Relaxed structures: amorphous Si52Al48 oxynitride with 50% N

A learned potential made each cell by melting and quenching, and DFT then relaxed it at 0 K.

A cell of the glass, with its volume free (Al20N30O29Si22), relaxed in r2SCAN+rVV10:
101
Lattice="10.3321 0 0 0 10.3321 0 0 0 10.3321" pbc="T T T"
O 2.968 2.498 0.087
O 4.211 0.21 0.349
O 6.608 5.038 0.449
N 4.888 7.897 0.394
Si 4.412 1.804 0.493
Al 6.55 6.821 0.516
N 8.121 2.627 0.611
Si 9.709 3.432 0.566
N 9.101 10.147 0.759
O 1.521 9.118 0.859
Al 8.871 8.185 1.065
O 1.912 5.625 1.151
Si 3.464 5.232 1.383
Si 8.136 0.99 1.553
O 6.72 0.181 1.732
N 10.031 4.239 1.976
N 10.223 7.249 1.952
O 7.436 7.445 1.961
N 4.964 1.929 2.134
Si 0.601 5.712 2.175
Al 4.198 8.125 2.163
O 4.238 6.297 2.4
O 3.504 4.082 2.541
Al 1.133 8.521 2.46
Si 5.457 0.342 2.774
O 3.831 10.088 2.825
N 8.795 1.499 3.043
O 2.657 7.889 3.146
Al 8.894 3.472 3.249
O 5.579 8.672 3.177
Si 4.144 2.793 3.304
O 7.286 4.312 3.317
Si 7.062 8.03 3.435
N 2.63 2.052 3.708
N 1.386 5.442 3.775
O 8.066 9.187 3.815
N 1.188 9.979 3.792
Si 2.76 0.395 3.933
Al 3.062 6.312 3.857
Al 0.041 1.127 4.047
Al 1.723 3.593 4.321
N 6.027 0.575 4.44
Al 8.025 0.469 4.541
O 7.003 6.792 4.467
N 0.113 2.825 4.629
Si 7.424 5.239 4.627
N 5.118 3.155 4.667
O 10.236 7.719 4.712
N 9.03 4.889 5.024
Al 0.145 6.045 5.094
O 4.236 6.171 5.208
Si 0.442 9.124 5.243
O 3.472 0.107 5.411
Si 6.201 2.1 5.425
N 7.872 2.293 5.511
N 9.676 0.114 5.573
Si 9.235 3.294 5.702
O 2.767 4.052 5.666
Al 4.571 4.416 5.821
Si 5.063 10.287 5.828
O 6.574 4.884 6.094
O 5.249 8.761 6.297
N 1.517 8.826 6.524
Al 4.596 7.2 6.64
N 0.958 5.879 6.731
N 5.67 1.198 6.828
Al 2.505 4.867 7.214
O 9.737 3.414 7.254
Si 1.585 7.337 7.438
Al 9.212 10.184 7.365
N 8.344 8.646 7.497
O 4.297 4.441 7.578
Si 7.154 5.416 7.622
N 8.719 5.96 7.715
N 3.157 6.697 7.744
Al 2.028 10.256 7.672
O 2.226 1.627 7.974
N 5.933 6.614 8.019
Al 10.298 5.017 8.086
Al 6.826 8.303 8.424
Al 6.359 1.064 8.527
N 8.363 1.105 8.545
O 7.188 3.906 8.517
Si 9.073 7.448 8.477
Al 8.754 2.904 8.613
O 1.625 4.092 8.604
N 0.366 10.079 8.722
Al 4.39 5.785 8.792
N 0.509 7.447 8.882
N 2.883 9.167 8.908
O 5.747 9.662 8.862
Si 1.831 2.551 9.239
O 9.497 4.379 9.589
Si 1.328 8.863 9.623
Si 9.706 0.66 9.746
N 5.682 2.279 9.809
Si 4.361 9.214 9.779
N 7.97 7.595 9.853
N 0.27 2.169 10.028
Si 6.741 3.538 10.23
O 4.108 5.023 10.296

A cell of the glass, with its volume free (Al20N28O30Si21), relaxed in r2SCAN+rVV10:
99
Lattice="10.2919 0 0 0 10.2919 0 0 0 10.2919" pbc="T T T"
Si 2.643 7.774 0.076
N 2.433 9.501 0.091
N 6.552 2.172 0.162
Al 0.476 9.375 0.172
N 9.881 0.839 0.297
O 7.821 7.309 0.37
O 5.308 8.426 0.578
Al 7.914 0.807 0.658
N 9.709 5.419 0.829
Si 8.18 6.028 1.322
Al 5.203 1.542 1.379
N 7.133 4.647 1.381
Si 2.57 3.43 1.485
O 4.586 5.709 1.482
Al 0.895 6.309 1.453
O 1.395 2.365 1.731
O 6.6 0.02 1.822
N 2.76 7.553 1.771
Si 5.4 9.23 1.969
Al 2.565 9.489 2.07
N 0.635 9.626 2.105
O 4.162 0.106 2.157
Al 0.117 1.198 2.153
O 3.897 2.732 2.248
O 1.98 4.86 2.17
O 8.584 1.364 2.336
Si 4.124 6.862 2.524
N 8.171 6.257 3.03
O 6.063 2.163 3.086
Al 7.226 4.695 3.207
N 5.029 8.159 3.218
N 0.571 6.876 3.331
Si 0.627 8.647 3.504
Si 7.607 1.797 3.558
Al 1.842 5.548 3.847
O 8.277 3.302 3.943
O 0.313 1.645 4.115
Al 4.475 2.378 4.072
Si 9.241 6.918 4.071
N 2.191 9.25 4.059
N 3.511 6.363 4.156
N 9.333 8.648 4.268
O 6.02 5.087 4.359
Al 3.695 8.248 4.566
Al 9.954 3.217 4.821
O 3.87 3.921 4.787
Al 1.572 0.546 4.924
N 7.676 0.745 4.923
N 1.19 4.365 5.071
Si 4.645 5.346 5.099
N 3.019 1.567 5.28
Si 8.187 9.395 5.269
O 6.825 8.485 5.502
O 5.448 2.039 5.551
O 9.223 6.315 5.598
Al 2.548 3.278 5.754
Si 6.616 1.183 6.216
O 0.807 10.069 6.241
O 4.241 8.246 6.26
N 9.374 3.787 6.481
Al 4.044 1.02 6.777
Si 8.744 5.324 6.813
N 4.588 5.682 6.758
Si 5.815 8.642 6.808
O 8.637 9.564 6.825
Al 0.908 5.01 6.89
O 7.183 5.353 7.013
N 5.711 0.039 7.124
O 1.714 6.734 7.171
Si 10.029 10.186 7.406
O 2.184 3.841 7.467
Al 3.463 6.961 7.472
O 7.125 1.968 7.558
Al 8.668 2.747 7.807
O 3.222 10.106 7.821
O 4.196 2.424 7.921
Si 5.915 5.864 7.864
N 9.899 1.442 7.998
N 9.839 5.758 8.139
N 6.122 7.6 8.116
Al 0.501 7.306 8.46
O 0.116 9.067 8.579
Si 2.943 3.049 8.781
Al 6.118 1.023 8.934
N 8.24 3.85 9.204
Si 3.112 0.323 9.338
N 2.092 1.682 9.335
N 5.702 4.955 9.328
N 3.544 6.753 9.344
Si 0.395 1.843 9.449
O 0.458 3.509 9.522
Si 9.62 4.695 9.616
O 7.254 10.018 9.581
Al 6.689 8.302 9.772
O 4.587 0.765 9.944
Si 6.872 3.86 10.2
N 3.221 3.982 10.217
Si 4.277 5.399 10.17
N 0.959 7.413 10.227

A cell of the glass, with its volume free (Al20N30O29Si22), relaxed in r2SCAN+rVV10:
101
Lattice="10.2557 0 0 0 10.2557 0 0 0 10.2557" pbc="T T T"
O 5.716 6.05 0.253
Al 4.594 7.388 0.275
N 6.392 0.258 0.462
Si 1.436 6.203 0.589
N 9.017 9.471 0.571
N 2.835 7.185 0.692
N 8.069 2.023 0.797
Si 8.782 6.052 0.863
Al 5.074 4.486 0.986
N 10.205 6.999 1.018
N 3.69 10.075 1.001
Si 7.91 0.298 1.195
O 3.812 2.888 1.307
N 0.567 2.313 1.395
Si 5.262 9.922 1.546
Si 10.027 8.574 1.583
N 9.087 4.504 1.659
Al 2.607 8.747 1.664
O 1.078 9.467 1.713
O 5.388 8.241 1.759
N 1.568 5.071 1.871
Si 7.844 3.303 1.971
O 7.725 6.687 1.952
O 6.432 4.035 2.068
Si 0.42 3.883 2.154
Al 3.736 1.626 2.606
N 4.561 5.557 2.67
Al 6.012 6.795 2.651
O 7.729 10.105 2.789
O 5.279 0.628 2.91
Si 0.725 1.649 2.99
Al 2.737 5.868 2.974
O 2.289 7.667 3.321
N 9.705 8.241 3.401
N 2.235 1.108 3.544
O 7.779 2.603 3.54
Al 8.511 6.665 3.605
N 0.399 3.197 3.748
O 9.894 0.655 3.765
O 4.775 2.788 3.788
Si 4.588 4.42 3.99
Si 8.83 9.705 3.96
Al 6.216 1.702 4.107
N 6.864 7.137 4.238
O 2.928 4.5 4.316
Si 1.038 8.074 4.377
Al 9.131 3.157 4.772
N 8.743 5.19 4.813
O 0.797 6.619 5.093
O 3.729 10.135 5.122
Si 2.205 0.477 5.182
N 5.45 4.959 5.315
N 8.089 9.387 5.419
Si 6.94 8.116 5.593
N 1.337 9.225 5.561
Al 2.005 3.492 5.655
N 6.144 0.947 5.78
Al 7.148 5.455 5.815
Si 10.097 5.53 5.799
Si 4.973 10.009 6.086
N 8.635 2.224 6.221
O 0.509 4.163 6.194
N 1.925 1.728 6.34
N 5.377 8.361 6.29
O 7.529 7.021 6.716
Al 7.865 0.542 6.752
O 2.938 4.723 6.845
Si 4.617 4.692 6.759
O 4.778 3.183 7.128
O 9.707 6.076 7.294
O 7.35 4.454 7.382
Al 1.651 8.665 7.439
O 4.725 0.163 7.62
Al 5.493 1.744 7.562
O 2.926 7.315 7.574
Si 4.612 7.539 7.619
Si 8.248 2.997 7.667
N 5.079 5.912 7.902
Al 8.703 7.581 7.969
O 8.112 9.331 8.04
Si 1.552 1.245 8.053
N 7.199 1.761 8.318
O 0.1 8.303 8.275
N 2.323 10.028 8.391
Al 2.777 5.511 8.453
N 10.218 1.078 8.677
Si 9.827 5.197 8.74
N 9.363 3.61 8.831
Al 6.595 5.237 8.994
Al 9.559 9.739 9.041
O 2.161 2.458 9.077
O 4.77 8.368 9.07
N 1.136 5.556 9.293
Al 3.925 10.196 9.259
N 4.734 1.747 9.421
N 8.383 6.132 9.427
O 3.671 4.469 9.742
Si 6.461 1.923 9.896
Si 3.516 2.821 9.884
O 6.27 3.688 9.903
Al 9.89 2.268 10.025

A cell of the glass, with its volume free (Al20N30O29Si22), relaxed in r2SCAN+rVV10:
101
Lattice="10.4375 0 0 0 10.4375 0 0 0 10.4375" pbc="T T T"
O 0.745 0.314 0.346
Si 8.886 5.16 0.251
O 4.595 6.587 0.26
Si 3.66 8.002 0.256
O 2.904 1.645 0.626
N 10.406 6.155 0.76
N 8.537 0.071 0.882
Al 4.024 3.07 0.874
O 4.451 9.187 1.203
N 5.469 4.455 1.326
N 8.296 4.447 1.616
O 2.939 7.356 1.814
N 2.822 4.417 1.873
Al 1.117 5.022 1.922
Al 4.08 5.835 1.915
O 0.214 8.685 2.039
Si 10.049 7.228 2.127
Al 0.6 10.404 2.143
Al 8.962 2.887 2.225
Si 6.813 4.172 2.382
O 6.223 7.767 2.447
O 0.256 3.624 2.521
Si 5.395 9.164 2.533
O 4.361 2.255 2.551
O 6.425 0.028 2.686
Al 8.269 0.281 2.679
O 8.605 7.047 2.726
N 9.969 1.311 2.828
N 7.265 2.554 2.945
O 2.145 10.24 2.88
Al 2.835 8.554 3.122
O 0.557 6.281 3.22
Al 5.808 1.597 3.367
Al 3.28 3.426 3.364
Si 7.184 6.944 3.505
Si 0.401 2.472 3.743
N 6.624 5.325 3.701
O 4.133 6.153 3.708
N 4.35 9.31 3.846
O 8.839 9.604 3.883
O 2.032 2.276 3.997
Al 3.17 0.622 4.086
O 1.702 8.191 4.451
Si 5.18 5.404 4.68
O 9.836 3.148 4.788
O 4.342 3.886 4.779
Si 0.769 6.879 4.779
N 4.868 1.271 4.931
N 7.26 7.778 4.981
Si 8.645 8.769 5.239
Al 4.669 9.882 5.618
O 1.607 5.886 5.689
N 9.957 7.641 5.658
N 2.839 10.293 5.798
Al 1.314 9.22 5.924
Si 4.548 2.584 5.991
N 5.602 5.93 6.24
Si 9.308 3.498 6.326
N 0.492 0.41 6.472
Si 6.439 7.484 6.497
O 8.487 9.834 6.464
N 8.235 4.804 6.58
N 3.051 2.4 6.839
N 5.501 8.856 6.827
Si 2.129 0.933 6.931
N 5.738 3.197 6.978
O 0.292 3.887 6.993
Si 9.358 0.613 7.149
N 8.661 2.152 7.075
Si 6.559 4.714 7.128
Al 9.103 6.405 7.083
O 1.994 8.157 7.285
Al 1.714 6.328 7.382
N 7.641 7.291 7.66
O 5.064 0.67 8.118
Al 2.987 3.416 8.35
O 2.335 5.017 8.383
N 0.117 6.28 8.365
Si 5.408 9.542 8.41
N 2.166 0.22 8.57
Al 5.613 2.27 8.613
Al 0.491 4.337 8.642
O 6.326 4.897 8.732
Si 2.531 8.964 8.669
N 9.182 0.587 8.922
Al 8.569 2.498 8.923
N 4.111 8.712 9.143
O 1.49 2.707 9.189
Al 7.872 7.934 9.312
O 4.284 3.147 9.502
N 6.758 9.412 9.464
N 6.99 1.979 9.747
N 9.451 3.954 9.658
Si 0.398 7.26 9.768
N 9.631 8.436 9.786
Si 1.899 1.253 9.905
Si 7.511 0.404 9.954
N 1.951 7.968 9.956
Si 9.749 10.06 10.186
Al 5.998 5.518 10.287
O 7.708 6.358 10.359
